Relaxed structures from a DFT study of these cases:
- an O vacancy with added 2 H near the interface of amorphous HfO2 on amorphous In3GaZn2O8
- an O vacancy near the interface of amorphous HfO2 on amorphous In3GaZn2O8

They can include metastable forms and reference structures, such as a clean host or a free molecule. Learned potentials proposed many of the starting structures, and made any amorphous part.

A periodic cell (Ga10H2Hf40In30O159Zn20, charge +2), relaxed in r2SCAN:
261
Lattice="11 0 0 0 11 0 0 0 26.6804" pbc="T T T"
O 5.096 3.19 0.115
In 1.693 9.267 0.222
O 4.297 5.784 0.296
Zn 5.947 1.495 0.665
Ga 0.751 4.125 0.714
O 3.518 8.387 0.678
H 4.669 0.329 0.771
O 10.398 5.431 0.888
In 9.554 1.843 0.964
O 0.348 7.803 1.097
O 6.87 9.928 1.297
O 6.958 5.292 1.418
H 3.719 2.524 1.535
Zn 6.811 7.371 1.465
O 8.751 7.438 1.641
In 9.745 9.326 1.791
O 0.454 2.667 1.907
O 0.74 10.196 1.904
Zn 5.635 3.984 1.99
O 1.863 5.095 1.952
In 4.829 9.603 2.002
In 3.638 6.573 2.057
In 1.69 1.005 2.241
O 9.206 0.267 2.421
O 3.338 2.355 2.419
In 8.803 5.278 2.356
Ga 0.688 6.493 2.401
O 6.147 2.11 2.63
Zn 7.27 0.23 2.715
O 9.008 3.176 2.737
O 5.331 7.653 2.763
O 3.128 10.566 2.95
O 2.1 7.383 3.226
O 4.596 5.016 3.31
Zn 2.924 4.043 3.399
O 10.484 5.889 3.645
Zn 4.447 1.096 3.727
O 5.716 10.601 3.72
In 1.614 9.28 3.755
Zn 7.581 2.531 3.932
O 10.315 9.065 3.904
In 10.888 3.456 3.985
O 0.64 1.295 4.206
O 7.883 5.618 4.255
In 9.922 0.089 4.546
In 5.748 6.509 4.607
In 9.23 7.37 4.696
O 7.263 8.065 4.821
O 7.971 0.677 4.856
O 1.767 3.911 4.876
O 3.495 1.348 5.369
In 6.604 9.842 5.463
O 3.806 6.862 5.649
O 7.009 3.097 5.683
O 9.736 3.661 5.655
O 1.869 9.23 5.786
Ga 8.038 4.66 5.883
In 1.546 1.306 6.199
In 2.575 5.257 6.307
O 6.268 5.504 6.358
O 4.729 9.666 6.432
O 10.713 0.083 6.491
O 9.873 7.985 6.558
Ga 3.363 8.403 6.564
Ga 4.212 0.415 6.814
In 7.617 1.437 6.928
Zn 5.463 3.574 6.902
Zn 0.331 9.189 6.983
O 7.54 10.365 7.222
O 5.547 1.533 7.364
O 8.79 5.353 7.444
O 3.784 4.189 7.541
O 0.958 5.576 7.489
In 10.538 4.008 7.685
O 2.703 0.357 7.834
O 0.844 2.317 7.91
Ga 9.121 7.093 7.947
O 9.061 2.323 8.07
Zn 6.352 6.069 8.174
O 2.85 8.072 8.301
In 10.316 0.585 8.549
O 7.503 7.587 8.731
O 6.325 4.072 8.782
O 0.505 9.774 8.852
Zn 1.44 6.738 9.011
In 7.022 9.704 9.117
Zn 2.127 1.976 9.346
O 10.386 7.038 9.287
Zn 5.391 1.29 9.38
In 2.651 9.834 9.481
In 4.32 4.456 9.599
O 4.939 10.369 9.593
O 7.263 1.173 9.685
O 9.063 10.031 9.729
In 7.997 3.348 9.753
O 10.023 4.249 9.794
O 5.276 6.419 9.828
O 3.991 2.434 9.883
O 2.647 5.656 10.235
Ga 10.513 8.806 10.263
O 10.433 1.214 10.499
O 2.31 0.47 10.714
O 1.312 8.01 10.713
Ga 9.786 5.917 10.781
In 7.004 7.075 11.013
In 3.757 7.221 11.074
In 8.531 0.566 11.237
O 1.659 2.971 11.185
O 7.99 5.26 11.156
O 6.629 9.102 11.167
O 9.15 7.666 11.34
In 10.608 3.041 11.575
O 3.515 9.166 11.612
Ga 5.13 10.127 11.573
Zn 0.763 0.389 11.821
O 8.493 2.687 11.754
In 3.568 1.914 11.927
O 4.07 4.082 12.065
In 2.038 4.801 12.104
O 10.808 9.703 12.082
O 5.436 0.881 12.238
O 10.87 5.244 12.169
O 5.384 6.785 12.541
In 1.361 8.368 12.789
Zn 8.065 4.217 12.884
O 8.067 10.699 13.025
O 10.833 1.514 13.14
In 9.135 8.801 13.106
Ga 5.002 5.11 13.235
O 2.585 6.6 13.206
O 2.629 0.992 13.58
O 5.207 9.844 13.686
O 6.411 4.097 13.777
O 10.721 7.518 13.876
O 1.244 3.941 13.954
Zn 5.867 8.04 14.022
O 7.722 7.704 14.07
Hf 6.38 0.394 14.205
O 9.21 4.608 14.392
Hf 10.989 5.602 14.36
Zn 3.393 10.365 14.363
Zn 9.794 0.726 14.651
Hf 1.195 2.043 14.671
O 2.239 8.777 14.708
O 4.343 5.289 14.983
O 5.219 1.921 15.073
Hf 3.168 6.972 15.318
O 8.115 0.372 15.386
O 0.518 10.975 15.383
Zn 8.295 6.712 15.552
O 10.432 2.427 15.652
Hf 5.84 3.881 15.737
O 4.899 7.987 15.715
O 1.507 5.919 15.827
O 2.483 2.358 16.222
O 5.872 10.748 16.194
O 7.506 2.771 16.338
O 10.008 5.946 16.252
Hf 9.25 3.864 16.397
O 6.999 5.409 16.369
O 3.163 10.677 16.353
Hf 1.357 9.736 16.641
Hf 4.365 1.21 16.811
O 7.65 7.922 17.057
Hf 7.841 0.888 17.291
O 4.677 3.417 17.344
O 2.534 7.796 17.306
O 10.838 8.26 17.33
Hf 5.853 8.944 17.265
O 0.159 4.1 17.576
Hf 0.631 6.373 17.628
O 9.567 10.653 17.642
Hf 2.027 3.279 17.907
O 8.652 4.608 18.213
O 5.972 1.286 18.28
O 9.242 2.026 18.28
Hf 7.091 5.982 18.336
Hf 9.089 8.785 18.305
O 5.309 7.294 18.395
O 7.29 10.048 18.503
O 1.379 10.593 18.502
O 3.386 1.848 18.671
O 2.213 5.167 18.713
O 4.623 9.782 18.753
O 0.889 2.082 19.071
Hf 3.518 8.045 19.169
Hf 10.515 0.499 19.26
Hf 5.213 2.973 19.394
Hf 10.084 3.628 19.404
O 6.086 4.73 19.412
O 10.69 5.833 19.505
O 8.364 7.149 19.458
O 1.467 7.687 19.745
O 10.12 9.378 19.946
Hf 2.61 0.544 20.06
Hf 6.216 10.965 20.126
O 6.788 2.238 20.493
Hf 1.534 5.742 20.614
O 3.682 6.641 20.634
O 4.554 1.04 20.75
O 9.898 1.911 20.711
O 8.751 4.434 20.745
O 2.952 9.569 20.751
O 0.743 0.093 21.005
O 0.536 3.958 21.011
O 4.272 3.692 21.102
Hf 9.307 6.319 21.11
O 7.957 10.877 21.053
Hf 0.741 9.011 21.205
O 2.325 1.891 21.642
O 5.811 9.56 21.616
Hf 7.471 3.415 21.901
O 0.106 6.953 21.893
Hf 0.375 2.104 22.043
O 8 7.59 22.017
Hf 4.401 5.489 22.165
O 6.416 5.129 22.342
O 2.284 5.617 22.505
Hf 8.012 9.545 22.471
Hf 4.096 2.195 22.615
Hf 4.043 9.151 22.581
O 1.997 8.543 22.842
O 10.082 9.388 22.762
O 4.018 0.097 23.145
O 8.864 5.408 23.063
O 6.158 2.248 23.224
O 8.848 2.595 23.227
O 4.862 7.311 23.225
O 4.072 4.059 23.623
O 0.563 0.65 23.723
Hf 7.204 6.58 23.701
O 0.398 3.223 23.78
Hf 1.354 6.855 23.779
O 7.151 8.63 24.177
O 8.439 10.873 24.238
Hf 9.712 4.203 24.467
Hf 7.515 1.729 24.613
O 3.169 1.948 24.575
Hf 10.409 10.232 24.6
O 3.839 9.184 24.772
O 10.912 5.904 24.891
O 5.722 5.726 24.957
O 2.802 6.277 25.021
Hf 3.96 0.163 25.161
O 0.502 8.511 25.218
O 5.974 0.266 25.258
Hf 1.082 1.897 25.286
O 7.955 3.573 25.354
O 8.347 6.325 25.461
Hf 4.498 7.356 25.531
Hf 3.839 4.295 25.606
Hf 7.254 9.746 25.945
O 10.688 0.59 26.163
O 10.523 3.157 26.175
Zn 6.942 4.936 26.238
O 2.096 3.543 26.275
Hf 10.002 7.101 26.299
O 9.225 9.167 26.258
O 2.282 0.264 26.369
O 6.129 8.116 26.463
O 7.795 1.208 26.658

A periodic cell (Ga10H2Hf40In30O159Zn20, charge +2), relaxed in r2SCAN:
261
Lattice="11 0 0 0 11 0 0 0 26.6804" pbc="T T T"
In 1.692 9.306 0.242
O 4.331 5.78 0.307
Zn 6.187 1.593 0.614
H 4.302 0.862 0.708
Ga 0.79 4.111 0.701
O 3.514 8.383 0.665
O 10.432 5.453 0.893
In 9.639 1.803 0.976
O 0.34 7.847 1.119
O 6.342 10.478 1.096
H 4.079 1.444 1.182
O 6.975 5.216 1.418
Zn 6.805 7.208 1.435
O 8.729 7.454 1.689
In 9.805 9.318 1.806
O 0.479 2.666 1.906
O 1.877 5.083 1.94
O 0.761 10.283 1.924
Zn 5.559 3.924 1.987
In 3.618 6.511 2.071
In 4.787 9.492 2.102
O 9.115 0.209 2.405
In 1.748 1.067 2.404
In 8.817 5.248 2.354
Ga 0.683 6.47 2.378
O 6.281 2.147 2.558
O 3.432 2.251 2.555
Zn 7.199 0.268 2.746
O 9.067 3.16 2.755
O 5.351 7.583 2.755
O 3.136 10.466 2.976
O 2.089 7.367 3.213
O 4.596 4.997 3.323
Zn 2.965 3.908 3.381
O 10.482 5.889 3.641
Zn 4.378 1.038 3.795
In 1.591 9.245 3.777
O 5.7 10.583 3.771
Zn 7.609 2.569 3.94
O 10.33 9.069 3.921
In 10.901 3.489 4.012
O 0.593 1.314 4.263
O 7.885 5.602 4.26
In 9.892 0.086 4.553
In 5.746 6.478 4.615
In 9.212 7.363 4.675
O 7.249 8.064 4.811
O 7.955 0.687 4.868
O 1.772 3.959 4.85
O 3.447 1.266 5.454
In 6.601 9.826 5.507
O 3.804 6.868 5.649
O 6.998 3.1 5.689
O 9.729 3.671 5.674
O 1.861 9.225 5.811
Ga 8.036 4.66 5.904
In 1.514 1.227 6.256
In 2.568 5.26 6.292
O 6.272 5.505 6.372
O 10.675 0.044 6.508
O 9.855 7.954 6.549
O 4.737 9.642 6.497
Ga 3.359 8.392 6.589
Ga 4.202 0.381 6.898
In 7.604 1.442 6.932
Zn 5.454 3.567 6.91
Zn 0.307 9.157 6.995
O 7.553 10.368 7.244
O 5.539 1.526 7.385
O 3.78 4.2 7.538
O 8.772 5.332 7.482
O 0.955 5.559 7.494
In 10.537 3.993 7.696
O 2.685 0.319 7.906
O 0.823 2.287 7.935
Ga 9.111 7.077 7.953
O 9.05 2.317 8.078
Zn 6.348 6.059 8.19
O 2.841 8.053 8.322
In 10.279 0.565 8.564
O 7.497 7.584 8.739
O 6.312 4.061 8.792
O 0.478 9.757 8.86
Zn 1.431 6.722 9.013
In 7.01 9.698 9.131
O 10.38 7.031 9.291
Zn 5.394 1.296 9.411
Zn 2.111 1.946 9.368
In 2.617 9.803 9.522
In 4.303 4.449 9.596
O 4.942 10.37 9.606
O 7.263 1.181 9.704
In 7.992 3.348 9.76
O 10.023 4.24 9.804
O 5.271 6.409 9.837
O 9.045 10.027 9.751
O 3.976 2.428 9.888
O 2.638 5.652 10.243
Ga 10.496 8.797 10.272
O 10.425 1.208 10.51
O 2.304 0.454 10.748
O 1.308 8.016 10.716
Ga 9.784 5.91 10.785
In 7 7.069 11.019
In 3.756 7.212 11.08
O 1.654 2.965 11.195
O 7.988 5.257 11.158
O 6.623 9.093 11.182
In 8.523 0.569 11.254
O 9.149 7.659 11.347
In 10.604 3.038 11.579
O 3.513 9.155 11.619
Ga 5.126 10.123 11.58
Zn 0.75 0.386 11.836
O 8.49 2.688 11.768
In 3.562 1.913 11.935
O 4.066 4.079 12.069
In 2.034 4.797 12.109
O 10.798 9.701 12.089
O 5.434 0.884 12.24
O 10.868 5.245 12.175
O 5.381 6.784 12.546
In 1.357 8.371 12.791
Zn 8.07 4.221 12.893
O 8.06 10.693 13.035
O 10.832 1.521 13.148
In 9.13 8.799 13.112
Ga 5 5.108 13.235
O 2.581 6.602 13.208
O 2.636 1 13.595
O 5.205 9.844 13.679
O 6.415 4.111 13.783
O 10.721 7.523 13.882
O 1.248 3.947 13.959
Zn 5.866 8.042 14.021
O 7.72 7.701 14.075
Hf 6.376 0.4 14.202
O 9.213 4.615 14.4
Hf 10.993 5.609 14.365
Zn 3.396 10.365 14.358
Zn 9.796 0.738 14.656
Hf 1.2 2.05 14.675
O 2.237 8.783 14.705
O 4.342 5.295 14.982
O 5.229 1.937 15.075
Hf 3.169 6.978 15.313
O 8.113 0.402 15.385
O 0.516 10.982 15.377
Zn 8.301 6.718 15.559
O 10.443 2.437 15.661
Hf 5.845 3.901 15.74
O 4.899 7.992 15.716
O 1.514 5.925 15.83
O 2.494 2.374 16.217
O 5.865 10.747 16.175
O 7.512 2.798 16.344
O 10.016 5.959 16.255
O 3.162 10.686 16.343
Hf 9.264 3.875 16.404
O 6.991 5.433 16.38
Hf 1.357 9.744 16.632
Hf 4.363 1.215 16.798
O 7.661 7.938 17.06
Hf 7.853 0.917 17.286
O 4.671 3.448 17.345
O 2.53 7.808 17.296
O 10.839 8.277 17.326
Hf 5.861 8.956 17.256
O 0.179 4.126 17.576
Hf 0.642 6.395 17.631
O 9.575 10.674 17.638
Hf 2.049 3.305 17.901
O 8.664 4.634 18.213
O 5.976 1.302 18.251
O 9.262 2.056 18.26
Hf 7.1 6.002 18.345
Hf 9.097 8.806 18.306
O 5.316 7.312 18.394
O 7.299 10.072 18.494
O 1.387 10.613 18.489
O 3.394 1.858 18.653
O 2.232 5.192 18.72
O 4.626 9.805 18.732
O 0.905 2.106 19.06
Hf 10.533 0.523 19.243
Hf 3.52 8.069 19.151
Hf 5.223 2.987 19.369
Hf 10.105 3.657 19.398
O 6.104 4.747 19.428
O 10.703 5.857 19.506
O 8.371 7.176 19.467
O 1.47 7.705 19.737
O 10.135 9.399 19.941
Hf 2.623 0.556 20.045
Hf 6.238 10.993 20.107
O 6.818 2.248 20.44
Hf 1.547 5.764 20.617
O 3.698 6.702 20.646
O 4.577 1.08 20.713
O 9.909 1.935 20.69
O 8.776 4.469 20.739
O 2.958 9.578 20.725
O 0.756 0.113 20.993
O 0.549 3.983 21.008
O 4.274 3.721 21.071
Hf 9.326 6.351 21.119
O 7.972 10.9 21.052
Hf 0.749 9.03 21.205
O 2.334 1.916 21.61
O 5.835 9.573 21.582
Hf 7.491 3.423 21.855
O 0.13 6.977 21.895
Hf 0.383 2.115 22.027
O 8.012 7.616 22.034
Hf 4.438 5.514 22.145
O 6.452 5.129 22.352
O 2.312 5.642 22.507
Hf 4.076 9.106 22.527
Hf 8.004 9.571 22.471
Hf 4.11 2.236 22.562
O 2.015 8.566 22.849
O 10.082 9.405 22.758
O 3.996 0.089 23.027
O 8.91 5.447 23.066
O 6.178 2.259 23.156
O 8.881 2.614 23.177
O 4.923 7.297 23.175
O 4.121 4.096 23.61
O 0.532 0.669 23.699
Hf 7.229 6.596 23.705
O 0.436 3.235 23.763
Hf 1.385 6.877 23.787
O 7.097 8.676 24.199
O 8.424 10.882 24.209
Hf 9.766 4.221 24.446
O 3.173 1.971 24.492
Hf 7.547 1.768 24.555
Hf 10.402 10.251 24.601
O 3.967 9.174 24.701
O 10.947 5.916 24.907
Hf 3.967 0.166 24.998
O 5.766 5.791 24.981
O 2.855 6.339 25.021
O 0.463 8.524 25.231
O 5.942 0.401 25.26
Hf 1.121 1.893 25.264
O 8.014 3.59 25.307
O 8.359 6.368 25.464
Hf 3.884 4.305 25.593
Hf 4.555 7.384 25.56
Hf 7.219 9.825 25.936
O 2.316 0.179 26.188
O 10.754 0.576 26.166
O 10.57 3.16 26.163
Zn 6.878 4.803 26.236
O 2.149 3.537 26.253
Hf 9.998 7.114 26.296
O 9.162 9.212 26.31
O 7.961 1.179 26.544
O 5.325 3.267 26.615
O 6.165 8.201 26.584

A periodic cell (Ga10H2Hf40In30O159Zn20, charge +1, net moment 1 μB), relaxed in r2SCAN:
261
Lattice="11 0 0 0 11 0 0 0 26.6804" pbc="T T T"
O 5.182 3.207 0.081
O 4.315 5.774 0.3
In 1.752 9.242 0.264
H 4.648 0.371 0.667
Zn 5.953 1.47 0.654
Ga 0.784 4.093 0.731
O 3.574 8.36 0.702
O 10.422 5.404 0.891
In 9.576 1.824 0.985
O 0.387 7.77 1.12
O 6.811 9.942 1.272
O 6.974 5.262 1.406
Zn 6.824 7.324 1.423
H 3.672 2.511 1.533
O 8.769 7.415 1.627
In 9.819 9.288 1.835
O 0.467 2.649 1.924
O 0.8 10.169 1.937
Zn 5.66 3.955 2.011
O 1.89 5.067 1.977
In 3.67 6.534 2.076
In 4.84 9.567 2.059
O 9.23 0.227 2.43
In 1.685 0.991 2.36
O 3.345 2.342 2.434
In 8.819 5.262 2.356
Ga 0.726 6.473 2.432
O 6.148 2.073 2.627
Zn 7.306 0.176 2.726
O 9.008 3.158 2.737
O 5.379 7.61 2.762
O 3.169 10.545 2.995
O 4.611 4.982 3.331
O 2.146 7.355 3.257
Zn 2.934 4.013 3.449
Zn 4.519 1.105 3.719
O 10.511 5.851 3.66
O 5.759 10.568 3.75
Zn 7.598 2.487 3.928
O 10.37 9.029 3.942
In 1.675 9.243 3.85
In 10.879 3.475 4.005
O 0.629 1.324 4.25
O 7.9 5.606 4.253
In 9.956 0.054 4.593
In 5.77 6.489 4.623
In 9.253 7.348 4.728
O 8.002 0.658 4.876
O 1.782 3.851 4.942
O 7.276 8.029 4.891
O 3.53 1.367 5.342
In 6.641 9.823 5.508
O 7.014 3.073 5.667
O 9.739 3.676 5.691
O 3.855 6.839 5.74
Ga 8.039 4.643 5.88
O 1.914 9.106 5.894
In 1.574 1.45 6.208
In 2.588 5.24 6.342
O 6.269 5.449 6.358
O 10.774 0.109 6.537
O 4.755 9.665 6.482
O 9.873 8.025 6.582
Ga 3.434 8.364 6.681
Ga 4.229 0.427 6.783
In 7.638 1.442 6.928
Zn 5.462 3.553 6.898
Zn 0.341 9.21 7.015
O 7.576 10.375 7.259
O 5.565 1.523 7.381
O 8.762 5.393 7.445
O 0.949 5.606 7.489
O 3.777 4.138 7.566
In 10.509 4.043 7.717
O 2.712 0.421 7.794
O 0.843 2.381 7.947
Ga 9.093 7.14 7.954
O 9.055 2.327 8.104
Zn 6.436 6.031 8.161
O 2.981 8.079 8.486
In 10.334 0.595 8.578
O 7.486 7.621 8.742
O 6.344 4.031 8.788
O 0.547 9.764 8.902
Zn 1.354 6.699 9.048
In 7.04 9.744 9.157
O 10.342 7.046 9.299
Zn 5.397 1.305 9.391
Zn 2.091 2.1 9.404
In 2.666 10.001 9.429
In 4.355 4.438 9.614
O 4.903 10.392 9.616
O 7.261 1.129 9.737
In 8.001 3.329 9.79
O 10.005 4.268 9.822
O 5.324 6.382 9.768
O 9.095 10.038 9.763
O 3.993 2.435 9.914
O 2.668 5.642 10.197
Ga 10.52 8.796 10.303
O 10.441 1.25 10.521
In 3.728 7.385 10.636
O 2.283 0.545 10.73
Ga 9.756 5.934 10.811
O 1.244 7.865 10.775
In 6.966 7.082 11.055
O 1.642 3.031 11.198
O 7.961 5.272 11.179
O 6.57 9.105 11.167
In 8.566 0.574 11.282
O 9.12 7.681 11.362
In 10.602 3.072 11.639
O 3.444 9.166 11.591
Ga 5.076 10.136 11.596
O 8.483 2.698 11.792
Zn 0.757 0.391 11.858
In 3.55 1.951 11.962
O 4.042 4.094 12.082
In 2.033 4.87 12.088
O 10.824 9.694 12.093
O 10.848 5.264 12.188
O 5.404 0.895 12.254
O 5.235 6.827 12.469
In 1.364 8.344 12.809
Zn 8.075 4.252 12.918
O 8.048 10.681 13.043
In 9.121 8.796 13.137
O 10.783 1.502 13.158
Ga 4.976 5.161 13.215
O 2.257 6.489 13.454
O 2.575 0.984 13.568
O 5.159 9.85 13.67
O 6.393 4.154 13.76
O 1.203 3.906 13.942
O 10.676 7.565 13.947
O 7.657 7.668 14.022
Zn 5.797 8.027 13.956
Hf 6.343 0.403 14.203
O 9.24 4.647 14.406
Hf 0.059 5.647 14.391
Zn 3.353 10.371 14.36
Zn 9.757 0.718 14.687
Hf 1.158 2.045 14.682
O 2.231 8.77 14.736
O 4.323 5.307 14.975
O 5.2 1.938 15.062
O 8.061 0.406 15.4
Hf 3.111 6.947 15.383
O 0.456 10.942 15.386
Zn 8.296 6.708 15.514
O 10.405 2.42 15.676
Hf 5.821 3.901 15.721
O 4.872 7.971 15.676
O 1.515 5.83 15.959
O 2.454 2.39 16.214
O 5.82 10.759 16.168
O 7.488 2.801 16.345
O 10.014 5.977 16.274
O 3.091 10.739 16.316
Hf 9.248 3.891 16.398
O 6.974 5.436 16.356
Hf 1.34 9.736 16.642
Hf 4.33 1.229 16.815
O 7.631 7.938 17.029
Hf 5.802 8.931 17.186
Hf 7.784 0.919 17.308
O 4.67 3.415 17.319
O 2.512 7.816 17.343
O 10.8 8.293 17.383
O 0.108 4.093 17.609
Hf 0.616 6.419 17.695
O 9.484 10.667 17.653
Hf 1.987 3.312 17.899
O 8.608 4.621 18.215
O 5.929 1.281 18.294
O 9.215 2.043 18.274
Hf 7.068 6.006 18.318
Hf 9.025 8.797 18.315
O 5.29 7.369 18.411
O 7.222 10.029 18.511
O 1.287 10.639 18.485
O 4.489 9.876 18.554
O 3.348 1.892 18.664
O 2.183 5.151 18.761
O 0.876 2.109 19.116
Hf 10.473 0.531 19.228
O 5.969 4.813 19.348
Hf 3.55 8.116 19.273
Hf 5.212 3.002 19.394
Hf 10.032 3.635 19.417
O 10.662 5.829 19.523
O 8.349 7.158 19.46
O 1.43 7.678 19.733
Hf 2.503 0.63 20.05
O 9.974 9.452 20.024
Hf 5.929 10.724 20.031
O 6.785 2.412 20.493
Hf 1.509 5.74 20.646
O 4.506 1.031 20.713
O 9.813 1.898 20.709
O 8.709 4.46 20.737
O 3.603 6.63 20.682
O 2.74 9.649 20.709
O 0.649 0.143 21.004
O 5.191 9.089 20.973
O 4.242 3.684 21.108
O 0.466 3.956 21.05
Hf 9.294 6.313 21.109
Hf 0.707 9.041 21.177
O 7.404 10.73 21.359
O 2.289 1.887 21.697
O 0.086 6.948 21.902
Hf 7.482 3.44 21.955
O 8.016 7.59 22.034
Hf 0.306 2.103 22.064
Hf 4.383 5.467 22.176
O 6.4 5.152 22.338
O 2.257 5.587 22.538
Hf 3.936 9.075 22.533
Hf 4.115 2.162 22.595
Hf 8.24 9.503 22.565
O 1.973 8.517 22.809
O 10.236 9.394 22.813
O 4.149 0.014 23.087
O 8.836 5.364 23.078
O 8.926 2.547 23.227
O 6.183 2.268 23.256
O 4.86 7.305 23.25
O 4.069 4.031 23.623
O 0.577 0.655 23.745
Hf 7.2 6.57 23.719
O 0.448 3.22 23.801
Hf 1.347 6.836 23.803
O 7.218 8.658 24.135
O 8.559 10.851 24.288
O 3.21 1.88 24.534
Hf 9.752 4.169 24.475
Hf 7.56 1.688 24.604
Hf 10.508 10.232 24.702
O 3.802 9.144 24.783
O 10.909 5.885 24.893
O 5.726 5.694 24.956
O 2.808 6.26 25.03
Hf 4.016 0.108 25.125
O 6.044 0.21 25.205
Hf 1.145 1.878 25.297
O 7.988 3.536 25.338
O 0.546 8.472 25.252
O 8.349 6.329 25.469
Hf 4.502 7.347 25.541
Hf 3.884 4.288 25.607
Hf 7.303 9.739 25.96
O 10.748 0.583 26.217
O 10.562 3.137 26.18
Zn 6.938 4.861 26.231
O 2.301 0.189 26.268
O 2.156 3.507 26.3
Hf 10.011 7.075 26.326
O 9.271 9.152 26.291
O 6.185 8.086 26.402
O 7.818 1.181 26.654
